Relaxed point defects in Ti8N5C2 (P41212)

Each is one defect in a periodic cell, named by the atoms that it adds and removes. Nearby atoms may have rearranged, and its site needn't be the most stable one. Unless it was free, the lattice is the bulk crystal's, which may come from another functional.

Cu in place of one Ti atom (C8CuN20Ti31), relaxed in r2SCAN:
60
Lattice="8.5249 0 0 0 8.5249 0 0 0 8.5288" pbc="T T T"
Cu 2.547 1.202 0.002
C 3.199 3.198 0.004
N 1.097 5.332 0.025
Ti 1.14 7.335 0.026
N 3.224 7.402 0.006
Ti 5.312 7.478 0.032
C 7.496 7.48 -0.001
Ti 5.303 3.188 0.088
Ti 1.101 3.341 0.052
Ti 7.496 7.509 2.028
Ti 5.373 1.05 2.125
N 7.475 1.068 2.132
Ti 3.179 3.037 2.084
N 1.076 3.208 2.134
C 5.317 3.206 2.121
Ti 7.478 3.161 2.093
Ti 5.47 5.364 2.148
C 1.09 7.455 2.133
N 5.339 7.466 2.131
Ti 3.197 7.611 2.061
Ti 1.041 1.038 2.243
N 3.21 1.054 2.173
N 7.473 5.344 2.152
Ti 0.951 5.356 2.181
Ti 1.118 3.208 4.228
Ti 5.294 3.213 4.156
Ti 1.218 7.424 4.241
N 3.219 7.449 4.244
Ti 5.215 7.454 4.221
C 1.061 1.046 4.267
Ti 3.226 1.106 4.295
N 5.331 1.066 4.273
Ti 7.434 1.198 4.295
N 3.21 3.192 4.269
N 7.456 3.201 4.289
Ti 7.446 5.21 4.312
N 1.079 5.326 4.263
C 5.344 5.336 4.262
Ti 3.239 5.282 4.359
Ti 1.074 1.017 6.292
Ti 5.35 0.953 6.405
N 3.229 1.057 6.358
C 7.472 1.074 6.4
Ti 3.083 3.13 6.441
N 1.079 3.184 6.421
Ti 7.6 3.173 6.445
C 3.233 5.305 6.397
N 7.476 5.326 6.395
Ti 1.076 5.366 6.364
Ti 5.375 5.468 6.377
N 1.089 7.457 6.397
N 5.352 7.476 6.387
Ti 3.191 7.501 6.456
Ti 7.517 7.491 6.498
Ti 3.267 5.298 8.421
N 5.419 1.072 8.518
Ti 7.4 1.103 8.5
N 7.476 3.2 8.524
N 5.336 5.321 8.524
Ti 7.431 5.32 8.493

Cu in place of one C atom (C7CuN20Ti32), relaxed in r2SCAN:
60
Lattice="8.5249 0 0 0 8.5249 0 0 0 8.5288" pbc="T T T"
C 3.187 3.186 0.002
Ti 1.103 3.315 0.045
N 1.099 5.313 0.022
N 5.332 5.33 0.002
Ti 1.278 7.302 0.02
Ti 5.208 7.416 0.043
N 3.234 7.452 0.007
Cu 7.556 7.554 0.001
Ti 5.278 3.251 0.103
N 3.183 1.062 2.121
Ti 3.153 3.063 2.115
N 1.061 3.2 2.134
C 5.301 3.224 2.139
Ti 7.476 3.182 2.126
C 1.075 7.451 2.134
Ti 3.191 7.582 2.119
Ti 1.003 1.024 2.215
Ti 5.365 1.054 2.164
N 7.451 1.082 2.159
N 7.465 5.346 2.167
Ti 0.946 5.362 2.167
Ti 5.463 5.376 2.157
N 5.324 7.471 2.151
Ti 7.456 7.512 2.261
Ti 1.107 3.204 4.23
Ti 5.279 3.225 4.167
Ti 1.217 7.414 4.232
Ti 5.205 7.441 4.23
C 1.053 1.051 4.266
Ti 3.206 1.105 4.302
N 5.312 1.079 4.273
Ti 7.416 1.215 4.3
N 3.198 3.196 4.266
N 7.45 3.209 4.281
Ti 7.443 5.203 4.301
N 1.08 5.31 4.259
C 5.328 5.326 4.266
N 3.211 7.448 4.251
Ti 3.227 5.278 4.365
Ti 1.026 1.001 6.317
Ti 7.514 7.455 6.27
Ti 5.363 0.944 6.365
N 3.202 1.059 6.398
C 7.453 1.073 6.398
N 1.063 3.181 6.411
Ti 3.064 3.151 6.417
Ti 7.584 3.189 6.412
C 3.226 5.299 6.392
N 7.473 5.322 6.381
Ti 1.056 5.363 6.368
Ti 5.378 5.461 6.375
N 1.084 7.45 6.373
Ti 3.184 7.474 6.406
N 5.347 7.464 6.364
Ti 3.253 5.276 8.429
Ti 3.316 1.101 8.487
N 5.314 1.097 8.51
Ti 7.304 1.276 8.511
N 7.454 3.232 8.524
Ti 7.418 5.207 8.489

Cu in place of one N atom (C8CuN19Ti32), relaxed in r2SCAN:
60
Lattice="8.5249 0 0 0 8.5249 0 0 0 8.5288" pbc="T T T"
Ti 1.082 3.302 0.046
N 1.052 5.309 0.012
Ti 5.436 7.421 0.029
C 7.448 7.463 0
Ti 5.347 3.242 0.102
Cu 3.126 7.462 0.075
N 3.201 1.081 2.142
N 7.473 1.072 2.138
Ti 3.166 3.086 2.122
N 1.064 3.202 2.133
C 5.324 3.223 2.136
Ti 7.482 3.164 2.114
C 1.072 7.457 2.136
Ti 7.481 7.515 2.065
Ti 1.042 1.028 2.218
Ti 5.369 1.057 2.162
N 7.469 5.335 2.153
Ti 0.968 5.37 2.161
Ti 5.446 5.381 2.157
N 5.353 7.477 2.156
Ti 3.217 7.605 2.305
Ti 1.088 3.214 4.224
Ti 5.303 3.229 4.163
Ti 1.158 7.415 4.245
Ti 5.261 7.439 4.242
C 1.052 1.057 4.266
Ti 3.221 1.142 4.31
N 5.336 1.082 4.273
Ti 7.43 1.197 4.294
N 3.199 3.209 4.261
N 7.451 3.204 4.286
Ti 7.438 5.21 4.309
N 1.059 5.324 4.255
C 5.342 5.333 4.264
N 3.208 7.465 4.279
Ti 3.226 5.276 4.357
Ti 1.047 1.009 6.314
Ti 3.175 7.494 6.278
Ti 5.36 0.949 6.368
N 3.214 1.08 6.396
C 7.462 1.072 6.392
N 1.063 3.181 6.407
Ti 3.068 3.16 6.385
Ti 7.587 3.169 6.427
C 3.219 5.301 6.386
N 7.461 5.309 6.389
Ti 1.064 5.361 6.364
Ti 5.355 5.457 6.371
N 1.047 7.449 6.376
N 5.352 7.467 6.373
Ti 7.484 7.485 6.458
Ti 3.258 5.175 8.418
N 5.344 1.098 8.509
Ti 7.351 1.114 8.502
Ti 3.35 1.217 8.474
C 3.206 3.195 8.518
N 7.471 3.193 8.528
N 5.339 5.321 8.522
Ti 7.418 5.273 8.485
Ti 0.915 7.31 8.522
